Relaxed point defects in Ta2SiTe4 (P21/c)

Each is one defect in a periodic cell, named by the atoms that it adds and removes. Nearby atoms may have rearranged, and its site needn't be the most stable one. Unless it was free, the lattice is the bulk crystal's, which may come from another functional.

Ta in place of one Si atom (Si7Ta17Te32, charge +1), relaxed in r2SCAN+rVV10:
56
Lattice="5.7242 -7.8652 6.1798 5.7242 7.8652 6.1798 -3.7155 0 12.1346" pbc="T T T"
Te 1.347 0.894 2.297
Te 0.47 -0.863 5.015
Si -1.857 0.001 6.068
Si 5.726 0.001 6.182
Ta 5.538 2.703 6.805
Te 3.56 4.884 6.926
Ta 5.471 -5.145 7.024
Te 3.49 -3.009 6.998
Te 3.413 0.9 7.295
Te 7.11 4.884 8.008
Te 7.127 -3.009 8.106
Te -0.513 0.854 8.243
Te 7.017 0.898 8.403
Ta 4.99 -1.239 8.596
Ta 4.955 6.654 8.698
Si 4.799 3.96 9.196
Si 4.78 -3.89 9.272
Ta 4.603 1.287 9.839
Ta 4.592 -6.582 9.882
Te 2.574 -0.859 10.03
Te 2.461 3.051 10.319
Te 2.454 -4.805 10.365
Te -1.311 -0.892 10.993
Te 6.189 -0.861 11.144
Te 6.103 3.064 11.426
Te 6.103 -4.802 11.468
Ta 4.057 -2.664 11.639
Ta 4.053 5.193 11.603
Si 3.867 0.001 12.25
Ta 3.68 -5.19 12.896
Ta 3.677 2.666 12.86
Te 1.631 4.803 13.031
Te 1.631 -3.061 13.074
Te 1.545 0.862 13.356
Te 9.047 0.895 13.505
Te 5.281 4.806 14.134
Te 5.273 -3.049 14.179
Te 5.16 0.862 14.469
Ta 3.144 6.584 14.615
Ta 3.132 -1.284 14.661
Si 2.954 3.894 15.229
Si 2.935 -3.957 15.303
Ta 2.781 -6.651 15.795
Ta 2.744 1.242 15.903
Te 0.719 -0.896 16.098
Te 8.25 -0.852 16.252
Te 0.609 3.014 16.394
Te 0.626 -4.884 16.494
Te 4.322 -0.897 17.205
Te 4.244 3.013 17.501
Ta 2.263 5.151 17.481
Te 4.173 -4.885 17.574
Ta 2.198 -2.7 17.695
Ta 2.011 -7.858 18.314
Te 7.263 0.864 19.481
Te 6.389 -0.891 22.203

Ta in place of one Si atom (Si7Ta17Te32, charge -1), loosely relaxed in r2SCAN+rVV10:
56
Lattice="5.7242 -7.8652 6.1798 5.7242 7.8652 6.1798 -3.7155 0 12.1346" pbc="T T T"
Te 1.287 0.866 2.246
Te 0.46 -0.903 4.925
Si 5.72 0.001 6.185
Ta 5.533 2.692 6.783
Te 3.51 4.839 6.945
Te 3.419 -2.945 6.999
Ta 5.408 -4.99 7.204
Te 3.407 0.909 7.278
Te 7.173 -2.946 8.146
Te -0.436 0.795 8.144
Te 7.123 4.832 8.05
Te 7.02 0.913 8.394
Ta 4.988 -1.22 8.591
Ta 4.985 6.634 8.572
Si 4.794 3.963 9.174
Si 4.739 -3.83 9.376
Ta 4.595 1.293 9.839
Ta 4.58 -6.6 9.872
Te 2.565 -0.844 10.046
Te 2.45 3.038 10.315
Te 2.443 -4.804 10.36
Te -1.393 -0.894 10.965
Te 6.177 -0.845 11.156
Te 6.094 3.056 11.42
Te 6.091 -4.807 11.464
Ta 4.045 5.179 11.589
Ta 4.035 -2.656 11.672
Si 3.869 7.848 12.19
Si 3.857 0.006 12.263
Ta 3.675 -5.214 12.869
Ta 3.667 2.662 12.862
Te 1.608 4.775 13.004
Te 1.616 -3.067 13.092
Te 1.534 0.859 13.375
Te 9.112 0.865 13.495
Te 5.28 4.781 14.119
Te 5.261 -3.063 14.198
Te 5.148 0.866 14.486
Ta 3.145 6.544 14.545
Ta 3.125 -1.291 14.662
Si 2.93 -3.971 15.317
Si 2.923 3.92 15.257
Ta 2.847 -6.644 15.537
Ta 2.731 1.243 15.917
Te 0.708 -0.92 16.106
Te 8.285 -0.897 16.171
Te 0.607 3.046 16.378
Te 0.679 -5.018 16.574
Te 4.313 -0.925 17.21
Te 4.233 3.05 17.478
Te 4.077 -5.03 17.618
Ta 2.213 5.211 17.615
Ta 2.175 -2.701 17.748
Ta 2.088 -7.294 18.044
Te 7.224 0.821 19.346
Te 6.448 -0.887 22.226

Ta in place of one Te atom (Si8Ta17Te31, charge +1), relaxed in r2SCAN+rVV10:
56
Lattice="5.7242 -7.8652 6.1798 5.7242 7.8652 6.1798 -3.7155 0 12.1346" pbc="T T T"
Te 1.288 0.893 2.186
Te 0.442 -0.894 4.93
Ta 5.51 -5.175 6.771
Ta 5.547 2.67 6.806
Te 3.476 -3.036 6.932
Te 3.489 4.792 6.967
Te 3.402 0.871 7.266
Te 7.098 -3.044 8.049
Te 7.103 4.811 8.125
Te -0.559 0.877 8.276
Te 7.005 0.861 8.413
Ta 4.965 -1.269 8.566
Ta 4.979 6.588 8.565
Si 4.774 -3.932 9.176
Si 4.752 3.92 9.213
Ta 4.591 -6.605 9.818
Ta 4.572 1.261 9.826
Te 2.535 -0.858 10.036
Te 2.458 -4.828 10.306
Te 2.427 2.992 10.414
Te -1.379 -0.832 11.036
Te 6.11 -0.851 11.125
Te 6.085 -4.809 11.394
Te 6.064 3.024 11.429
Ta 4.047 -2.681 11.595
Ta 4.022 5.161 11.623
Si 3.863 7.846 12.229
Si 3.68 0.009 12.33
Ta 3.674 -5.216 12.842
Ta 3.684 2.574 12.947
Te 1.656 -3.059 13.026
Te 1.649 4.757 13.092
Te 9.118 0.867 13.451
Ta 1.54 0.964 13.783
Te 5.289 -3.099 14.112
Te 5.295 4.817 14.139
Te 5.283 0.827 14.465
Ta 3.2 -1.257 14.592
Ta 3.153 6.593 14.645
Si 2.939 -3.939 15.241
Si 3.043 3.946 15.315
Ta 2.739 -6.594 15.891
Te 0.743 -0.765 15.912
Ta 2.878 1.313 15.964
Te 8.29 -0.897 16.19
Te 0.594 -4.804 16.364
Te 0.666 3.056 16.387
Te 4.354 -0.909 17.202
Te 4.214 -4.795 17.491
Ta 2.174 -2.647 17.614
Te 4.297 3.144 17.576
Ta 2.223 5.214 17.699
Si 2.05 0.01 18.319
Te 7.268 0.856 19.527
Te 6.449 -0.89 22.249
Si 7.714 0.014 24.469

Ta in place of one Te atom (Si8Ta17Te31, charge -1), relaxed in r2SCAN+rVV10:
56
Lattice="5.7242 -7.8652 6.1798 5.7242 7.8652 6.1798 -3.7155 0 12.1346" pbc="T T T"
Te 1.301 0.899 2.194
Te 0.444 -0.897 4.942
Ta 5.516 -5.179 6.772
Ta 5.519 2.668 6.826
Te 3.467 -3.048 6.928
Te 3.484 4.811 6.979
Te 3.369 0.888 7.272
Te 7.091 -3.036 8.041
Te 7.104 4.794 8.146
Te -0.554 0.883 8.277
Te 6.989 0.864 8.428
Ta 4.958 -1.263 8.55
Ta 4.984 6.587 8.58
Si 4.772 -3.926 9.175
Si 4.759 3.905 9.241
Ta 4.597 -6.606 9.827
Ta 4.562 1.227 9.848
Te 2.501 -0.891 9.995
Te 2.454 -4.837 10.306
Te 2.408 2.985 10.429
Te 6.138 -0.891 11.086
Te -1.357 -0.831 11.054
Te 6.085 -4.801 11.399
Te 6.052 3.037 11.436
Ta 4.04 -2.669 11.579
Ta 4.01 5.167 11.642
Si 3.867 7.849 12.241
Si 3.56 0.037 12.262
Ta 3.674 -5.211 12.841
Te 1.64 -3.061 13.025
Ta 3.585 2.568 12.979
Te 1.637 4.81 13.103
Te 9.128 0.862 13.455
Ta 1.495 0.826 13.658
Te 5.269 -3.089 14.114
Te 5.286 4.816 14.151
Te 5.221 0.819 14.422
Ta 3.16 -1.254 14.588
Ta 3.159 6.599 14.656
Si 2.938 -3.929 15.245
Si 3.036 3.938 15.326
Ta 2.749 -6.589 15.901
Te 0.704 -0.784 15.937
Ta 2.813 1.337 15.895
Te 8.289 -0.886 16.198
Te 0.592 -4.817 16.37
Te 0.638 3.093 16.399
Te 4.313 -0.876 17.181
Te 4.221 -4.785 17.497
Ta 2.162 -2.646 17.607
Te 4.276 3.121 17.579
Ta 2.223 5.211 17.72
Si 2.008 -7.862 18.301
Si 1.993 0.026 18.286
Te 7.269 0.86 19.54
Te 6.456 -0.871 22.27

Si in place of one Ta atom (Si9Ta15Te32, charge -1), loosely relaxed in r2SCAN+rVV10:
56
Lattice="5.7242 -7.8652 6.1798 5.7242 7.8652 6.1798 -3.7155 0 12.1346" pbc="T T T"
Te 1.476 0.845 2.084
Te 0.482 -0.934 5.071
Si -1.856 -0.005 6.075
Si 5.713 -7.831 6.189
Si 5.716 0.029 6.179
Ta 5.527 -5.174 6.799
Ta 5.524 2.711 6.855
Te 3.479 -3.029 6.964
Te 3.515 4.902 7.064
Te 3.388 0.923 7.313
Te 7.133 -3.026 8.07
Te 7.064 4.913 8.142
Te -0.565 0.843 8.383
Te 7.025 0.901 8.422
Ta 4.996 -1.227 8.538
Ta 4.945 6.818 8.726
Si 4.807 -3.844 9.157
Si 4.759 -6.296 9.313
Si 4.782 3.995 9.262
Ta 4.6 1.254 9.866
Te 2.58 -0.909 10.015
Te 2.553 -4.98 10.307
Te 2.475 3.033 10.365
Te -1.399 -0.899 11.032
Te 6.185 -0.93 11.108
Te 6.043 -4.958 11.371
Te 6.088 3.039 11.459
Ta 4.067 -2.769 11.576
Ta 4.059 5.191 11.65
Si 3.876 -0.042 12.242
Ta 3.659 -5.289 12.93
Ta 3.685 2.646 12.894
Te 1.651 -3.109 12.993
Te 1.63 4.773 13.096
Te 9.041 0.858 13.255
Te 1.561 0.859 13.364
Te 5.284 -3.107 14.108
Te 5.265 4.776 14.212
Te 5.162 0.843 14.481
Ta 3.139 -1.292 14.626
Ta 3.125 6.587 14.674
Si 2.942 -3.96 15.251
Si 2.93 3.929 15.308
Ta 2.729 -6.614 15.934
Ta 2.738 1.26 15.923
Te 0.715 -0.87 16.069
Te 8.22 -0.94 16.299
Te 0.606 -4.794 16.381
Te 0.595 3.063 16.447
Te 4.318 -0.882 17.187
Te 4.231 -4.787 17.489
Te 4.226 3.06 17.547
Ta 2.185 -2.665 17.669
Ta 2.189 5.219 17.712
Te 7.223 0.84 19.612
Te 6.428 -0.897 22.278

Te in place of one Ta atom (Si8Ta15Te33, charge +1), loosely relaxed in r2SCAN+rVV10:
56
Lattice="5.7242 -7.8652 6.1798 5.7242 7.8652 6.1798 -3.7155 0 12.1346" pbc="T T T"
Te 1.537 0.749 2.041
Te 0.481 -0.983 5.016
Si -1.861 0.002 6.087
Si 5.725 0.016 6.18
Ta 5.527 -5.224 6.798
Ta 5.534 2.671 6.812
Te 3.491 -3.058 6.997
Te 3.515 4.8 7
Te 3.388 0.915 7.302
Te 7.116 -3.055 8.096
Te 7.099 4.807 8.087
Te -0.572 0.858 8.338
Te 7.036 0.912 8.415
Ta 5.006 -1.197 8.534
Ta 4.972 6.596 8.637
Si 4.787 -3.659 9.233
Si 4.785 3.939 9.239
Te 4.729 -6.388 9.423
Ta 4.599 1.279 9.866
Te 2.58 -0.856 10.026
Te 2.44 -4.696 10.373
Te 2.464 3.028 10.359
Te -1.397 -0.915 11.006
Te 6.186 -0.869 11.117
Te 6.095 -4.689 11.496
Te 6.088 3.044 11.46
Ta 4.06 5.181 11.613
Ta 4.048 -2.657 11.667
Si 3.875 0.003 12.264
Ta 3.658 -5.214 12.945
Ta 3.68 2.652 12.89
Te 1.629 -3.079 13.073
Te 1.628 4.777 13.076
Te 9.012 0.766 13.176
Te 1.552 0.862 13.368
Te 5.271 -3.069 14.196
Te 5.263 4.791 14.184
Te 5.167 0.862 14.491
Ta 3.132 -1.274 14.661
Ta 3.126 6.566 14.656
Si 2.936 -3.944 15.297
Si 2.931 3.919 15.29
Ta 2.736 -6.622 15.903
Ta 2.74 1.258 15.917
Te 0.712 -0.885 16.097
Te 8.242 -0.987 16.248
Te 0.611 -4.814 16.402
Te 0.599 3.036 16.4
Te 4.32 -0.889 17.214
Te 4.224 -4.817 17.507
Te 4.239 3.044 17.507
Ta 2.186 -2.688 17.697
Ta 2.193 5.184 17.677
Si 2.002 7.845 18.286
Te 7.252 0.858 19.577
Te 6.43 -0.914 22.248

Te in place of one Ta atom (Si8Ta15Te33, charge -1), loosely relaxed in r2SCAN+rVV10:
56
Lattice="5.7242 -7.8652 6.1798 5.7242 7.8652 6.1798 -3.7155 0 12.1346" pbc="T T T"
Te 1.58 0.724 1.994
Te 0.49 -0.976 5.008
Si 5.715 0.019 6.192
Ta 5.529 -5.226 6.804
Ta 5.532 2.669 6.812
Te 3.489 -3.062 7.008
Te 3.497 4.792 6.977
Te 3.374 0.911 7.299
Te 7.1 -3.053 8.108
Te 7.124 4.799 8.077
Te -0.566 0.889 8.341
Te 7.034 0.897 8.421
Ta 4.989 -1.203 8.547
Ta 4.998 6.579 8.557
Si 4.788 3.939 9.221
Si 4.774 -3.705 9.252
Te 4.751 -6.536 9.368
Ta 4.598 1.29 9.85
Te 2.57 -0.84 10.032
Te 2.475 -4.679 10.389
Te 2.469 3.044 10.353
Te -1.397 -0.914 10.984
Te 6.178 -0.865 11.116
Te 6.087 3.058 11.448
Te 6.051 -4.661 11.48
Ta 4.055 5.195 11.621
Ta 4.031 -2.608 11.692
Si 3.871 -7.824 12.233
Si 3.877 0.026 12.266
Ta 3.682 2.667 12.888
Ta 3.65 -5.172 12.953
Te 1.603 -3.017 13.075
Te 8.995 0.756 13.136
Te 1.626 4.79 13.073
Te 1.555 0.881 13.373
Te 5.277 -3.02 14.207
Te 5.268 4.799 14.183
Te 5.166 0.875 14.499
Ta 3.138 6.607 14.616
Ta 3.128 -1.26 14.675
Si 2.929 -3.935 15.278
Si 2.939 3.936 15.276
Ta 2.728 -6.613 15.911
Ta 2.736 1.266 15.927
Te 0.709 -0.872 16.107
Te 8.243 -0.977 16.231
Te 0.609 -4.795 16.407
Te 0.596 3.042 16.399
Te 4.312 -0.879 17.225
Te 4.216 -4.791 17.502
Te 4.245 3.048 17.506
Ta 2.177 -2.675 17.715
Ta 2.195 5.179 17.669
Te 7.24 0.89 19.569
Te 6.442 -0.919 22.221
Si 7.726 -0.015 24.437

Te in place of one Si atom (Si15Ta32Te65, charge +2), relaxed in r2SCAN+rVV10:
112
Lattice="-3.8665 7.8652 -12.2471 -3.8665 -7.8652 -12.2471 -15.1639 0 -0.225" pbc="T T T"
Te -14.02 0.87 -22.387
Te -21.577 0.98 -22.304
Ta -16.044 -1.272 -22.207
Ta -8.502 -1.259 -21.982
Ta -16.436 1.256 -20.952
Te -18.46 -0.886 -20.769
Ta -8.881 1.284 -20.758
Te -10.916 -0.871 -20.589
Te -14.843 -0.885 -19.662
Te -7.268 -0.877 -19.479
Te -14.941 3.036 -19.364
Ta -16.972 -2.675 -19.172
Te -7.375 3.089 -19.191
Ta -9.398 -2.657 -19.039
Si -17.168 -0.019 -18.549
Si -9.603 0.008 -18.374
Ta -17.365 2.635 -17.931
Ta -9.79 2.689 -17.767
Te -19.396 -3.07 -17.737
Te -11.819 -3.054 -17.607
Te -19.498 0.851 -17.432
Te -11.922 0.891 -17.287
Te -15.759 4.768 -16.666
Te -15.77 -3.073 -16.624
Te -8.195 -3.059 -16.494
Te -8.191 4.83 -16.489
Te -15.874 0.853 -16.326
Te -8.298 0.887 -16.179
Ta -17.905 -1.281 -16.138
Ta -10.329 -1.265 -16.005
Si -18.087 3.889 -15.551
Si -18.097 -3.93 -15.514
Si -10.524 -3.931 -15.385
Si -10.521 3.942 -15.375
Ta -18.292 1.243 -14.889
Ta -10.715 1.269 -14.749
Te -12.746 -0.874 -14.576
Te -5.161 -0.886 -14.474
Te -12.851 -4.807 -14.274
Te -12.846 3.064 -14.273
Te -5.269 3.028 -14.177
Te -5.25 -4.835 -14.14
Te -16.567 6.883 -13.733
Te -16.7 -0.886 -13.594
Te -9.121 -0.878 -13.467
Te -9.119 6.997 -13.469
Te -16.827 -4.836 -13.266
Te -16.792 3.023 -13.288
Te -9.224 -4.808 -13.163
Te -9.22 3.061 -13.158
Ta -18.802 5.129 -13.193
Ta -18.838 -2.662 -13.087
Ta -11.252 -2.667 -12.989
Ta -11.251 5.204 -12.988
Si -11.447 0 -12.359
Si -3.866 0 -12.247
Ta -11.644 -5.204 -11.731
Ta -11.642 2.667 -11.73
Te -13.674 -3.062 -11.56
Ta -4.057 2.662 -11.632
Te -13.671 4.808 -11.557
Ta -4.091 -5.129 -11.526
Te -6.066 4.837 -11.453
Te -6.102 -3.024 -11.431
Te -13.774 0.877 -11.251
Te -13.776 -6.997 -11.249
Te -6.195 0.886 -11.125
Te -6.326 -6.884 -10.986
Te -17.644 4.835 -10.577
Te -17.626 -3.028 -10.542
Te -10.048 -3.065 -10.445
Te -10.044 4.808 -10.446
Te -17.735 0.885 -10.245
Te -10.149 0.874 -10.142
Ta -12.18 -1.269 -9.97
Ta -4.603 -1.243 -9.83
Si -12.374 -3.943 -9.343
Si -12.37 3.931 -9.334
Si -4.807 -3.889 -9.168
Si -4.797 3.93 -9.205
Ta -12.566 1.265 -8.714
Ta -4.99 1.281 -8.581
Te -14.596 -0.887 -8.539
Te -7.021 -0.853 -8.392
Te -14.704 -4.83 -8.229
Te -14.699 3.06 -8.225
Te -7.135 -4.768 -8.052
Te -7.125 3.073 -8.095
Te -10.973 -0.891 -7.432
Te -3.397 -0.852 -7.287
Te -11.075 3.055 -7.113
Ta -13.103 -2.689 -6.951
Te -3.498 3.07 -6.982
Ta -5.53 -2.636 -6.787
Si -13.291 -0.008 -6.345
Si -5.727 0.019 -6.169
Ta -13.496 2.658 -5.679
Te -15.52 -3.089 -5.527
Ta -5.922 2.675 -5.546
Te -7.954 -3.036 -5.354
Te -15.626 0.877 -5.239
Te -8.052 0.886 -5.057
Te -11.977 0.871 -4.13
Ta -14.013 -1.284 -3.961
Te -4.435 0.887 -3.949
Ta -6.459 -1.256 -3.767
Ta -14.392 1.259 -2.736
Ta -6.851 1.273 -2.512
Te -1.317 -0.98 -2.414
Te -8.876 -0.87 -2.332
Te -15.161 0 -0.224
Si -7.581 0 -0.112

One interstitial Si atom (Si17Ta32Te64, charge +2), relaxed in r2SCAN+rVV10:
113
Lattice="-3.8665 7.8652 -12.2471 -3.8665 -7.8652 -12.2471 -15.1639 0 -0.225" pbc="T T T"
Si -7.734 0 -24.484
Te -21.607 0.879 -22.485
Te -14.014 0.884 -22.372
Ta -16.046 -1.26 -22.202
Ta -8.461 -1.268 -22.081
Ta -16.44 1.27 -20.945
Te -18.468 -0.871 -20.762
Ta -8.861 1.258 -20.821
Te -10.883 -0.884 -20.649
Te -14.844 -0.868 -19.659
Te -7.259 -0.879 -19.535
Te -14.947 3.06 -19.34
Ta -16.972 -2.658 -19.169
Te -7.374 3.059 -19.233
Ta -9.39 -2.667 -19.052
Si -17.175 0.011 -18.55
Si -9.591 -0.002 -18.424
Ta -17.38 2.672 -17.91
Ta -9.785 2.668 -17.791
Te -19.403 -3.053 -17.737
Te -11.815 -3.056 -17.621
Te -19.509 0.878 -17.423
Te -11.919 0.886 -17.307
Te -15.766 -3.045 -16.628
Te -15.781 4.804 -16.623
Te -8.194 -3.054 -16.5
Te -8.189 4.807 -16.502
Te -15.882 0.89 -16.324
Ta -17.907 -1.263 -16.168
Te -8.295 0.873 -16.201
Ta -10.331 -1.261 -16.021
Si -18.097 -3.926 -15.502
Si -18.105 3.937 -15.499
Si -10.522 -3.933 -15.396
Si -10.51 3.938 -15.39
Ta -18.299 1.276 -14.882
Ta -10.711 1.276 -14.766
Te -12.743 -0.861 -14.589
Te -5.161 -0.883 -14.48
Te -12.849 -4.816 -14.279
Te -12.84 3.073 -14.284
Te -5.263 -4.796 -14.163
Te -5.266 3.059 -14.154
Te -16.706 -0.855 -13.625
Te -16.702 6.998 -13.577
Te -9.118 -0.881 -13.474
Te -9.11 6.999 -13.475
Te -16.8 -4.813 -13.268
Te -16.802 3.059 -13.283
Te -9.226 -4.803 -13.162
Te -9.217 3.059 -13.162
Ta -18.827 -2.667 -13.104
Ta -18.827 5.202 -13.096
Ta -11.262 -2.659 -13
Ta -11.24 5.205 -12.986
Si -11.407 0.005 -12.372
Si -11.438 7.865 -12.357
Si -3.922 0.002 -12.259
Ta -11.639 -5.217 -11.728
Ta -11.637 2.69 -11.74
Ta -4.071 -5.202 -11.619
Te -13.675 -3.04 -11.569
Ta -4.054 2.669 -11.616
Te -13.668 4.813 -11.555
Te -6.097 -3.048 -11.452
Te -6.083 4.808 -11.436
Te -13.773 -6.994 -11.241
Te -13.771 0.919 -11.22
Te -6.196 -6.994 -11.124
Te -6.194 0.872 -11.119
Si -15.647 -1.137 -10.984
Te -17.654 -3.08 -10.511
Te -10.054 -3.05 -10.452
Te -17.621 4.803 -10.55
Te -10.039 4.811 -10.438
Te -17.726 0.898 -10.241
Te -10.153 0.88 -10.126
Ta -12.175 -1.254 -9.952
Ta -4.605 -1.273 -9.832
Si -12.357 -3.934 -9.3
Si -12.368 3.944 -9.323
Si -4.873 -3.946 -9.195
Si -4.785 3.934 -9.206
Ta -12.563 1.266 -8.677
Ta -4.991 1.25 -8.565
Te -7.021 -0.877 -8.395
Te -14.602 -0.826 -8.438
Te -14.711 -4.796 -8.211
Te -14.693 3.065 -8.192
Te -7.141 -4.813 -8.093
Te -7.115 3.049 -8.096
Te -10.961 -0.89 -7.412
Te -3.399 -0.885 -7.284
Te -11.072 3.064 -7.094
Te -3.499 3.051 -6.975
Ta -13.118 -2.665 -6.925
Ta -5.532 -2.665 -6.799
Si -13.224 0.021 -6.213
Si -5.728 -0.001 -6.164
Ta -13.492 2.681 -5.645
Te -15.537 -3.052 -5.47
Ta -5.919 2.665 -5.543
Te -7.949 -3.056 -5.362
Te -15.614 0.877 -5.164
Te -8.05 0.877 -5.058
Te -11.991 0.889 -4.041
Te -4.426 0.878 -3.951
Ta -14.04 -1.265 -3.866
Ta -6.455 -1.264 -3.767
Ta -14.429 1.27 -2.62
Ta -6.843 1.269 -2.514
Te -8.867 -0.868 -2.329
Te -1.293 -0.871 -2.213

One Si vacancy (Si15Ta32Te64, charge -2), relaxed in r2SCAN+rVV10:
111
Lattice="-3.8665 7.8652 -12.2471 -3.8665 -7.8652 -12.2471 -15.1639 0 -0.225" pbc="T T T"
Te -21.648 0.848 -22.491
Te -14.021 0.865 -22.382
Ta -16.053 -1.276 -22.203
Ta -8.495 -1.217 -22.006
Ta -16.442 1.248 -20.952
Te -18.473 -0.892 -20.766
Ta -8.869 1.304 -20.79
Te -10.899 -0.837 -20.616
Te -14.843 -0.891 -19.662
Te -7.269 -0.834 -19.506
Te -14.943 3.034 -19.363
Ta -16.976 -2.678 -19.168
Te -7.373 3.087 -19.198
Ta -9.397 -2.636 -19.044
Si -17.175 -0.025 -18.542
Si -9.595 0.023 -18.405
Ta -17.367 2.645 -17.928
Ta -9.795 2.691 -17.767
Te -19.394 -3.087 -17.718
Te -11.813 -3.044 -17.614
Te -19.495 0.845 -17.426
Te -11.922 0.891 -17.284
Te -15.761 4.772 -16.659
Te -15.781 -3.092 -16.612
Te -8.193 -3.051 -16.501
Te -8.189 4.827 -16.49
Te -15.884 0.848 -16.321
Te -8.302 0.888 -16.18
Ta -17.907 -1.298 -16.128
Ta -10.327 -1.255 -16.008
Si -18.107 -3.987 -15.477
Si -18.092 3.927 -15.536
Si -10.518 -3.925 -15.39
Si -10.516 3.946 -15.384
Ta -18.3 1.239 -14.876
Ta -10.715 1.275 -14.746
Te -12.744 -0.873 -14.579
Te -5.157 -0.91 -14.466
Te -12.851 -4.806 -14.274
Te -12.845 3.071 -14.272
Te -5.253 3.043 -14.182
Te -5.242 -4.909 -14.072
Te -16.708 -0.907 -13.586
Te -16.733 7.014 -13.619
Te -9.122 -0.875 -13.47
Te -9.113 7.006 -13.474
Te -16.808 3.034 -13.299
Te -16.869 -4.918 -13.211
Te -9.224 -4.807 -13.159
Te -9.218 3.066 -13.159
Ta -18.796 5.208 -13.229
Ta -18.834 -2.702 -13.088
Ta -11.255 -2.669 -12.989
Ta -11.247 5.208 -12.99
Si -11.448 0 -12.36
Si -3.866 0 -12.247
Ta -11.65 -5.208 -11.729
Ta -11.642 2.67 -11.73
Te -13.679 -3.066 -11.561
Ta -4.062 2.703 -11.63
Te -13.673 4.807 -11.56
Ta -4.101 -5.208 -11.491
Te -6.028 4.918 -11.508
Te -6.089 -3.034 -11.421
Te -13.784 -7.005 -11.245
Te -13.775 0.876 -11.249
Te -6.164 -7.013 -11.1
Te -6.188 0.907 -11.133
Te -17.655 4.91 -10.648
Te -17.644 -3.042 -10.536
Te -10.052 -3.07 -10.447
Te -10.046 4.806 -10.445
Te -17.739 0.91 -10.253
Te -10.153 0.873 -10.141
Ta -12.181 -1.275 -9.974
Ta -4.597 -1.239 -9.843
Si -12.381 -3.946 -9.336
Si -12.379 3.926 -9.329
Si -4.805 -3.927 -9.183
Si -4.79 3.988 -9.241
Ta -12.57 1.255 -8.711
Ta -4.99 1.298 -8.592
Te -14.596 -0.888 -8.539
Te -7.013 -0.848 -8.398
Te -14.708 -4.827 -8.23
Te -14.704 3.051 -8.218
Te -7.136 -4.771 -8.061
Te -7.116 3.092 -8.107
Te -10.974 -0.891 -7.436
Te -3.402 -0.845 -7.294
Te -11.084 3.044 -7.105
Ta -13.102 -2.691 -6.952
Te -3.503 3.087 -7.001
Ta -5.53 -2.644 -6.792
Si -13.302 -0.023 -6.314
Si -5.722 0.025 -6.177
Ta -13.5 2.637 -5.675
Ta -5.921 2.679 -5.551
Te -15.524 -3.086 -5.522
Te -7.954 -3.033 -5.356
Te -15.628 0.835 -5.213
Te -8.054 0.891 -5.057
Te -11.998 0.837 -4.103
Te -4.424 0.892 -3.953
Ta -14.027 -1.304 -3.929
Ta -6.455 -1.247 -3.767
Ta -14.401 1.218 -2.713
Ta -6.844 1.276 -2.516
Te -8.876 -0.864 -2.337
Te -1.249 -0.847 -2.228
Si -7.582 0 -0.112
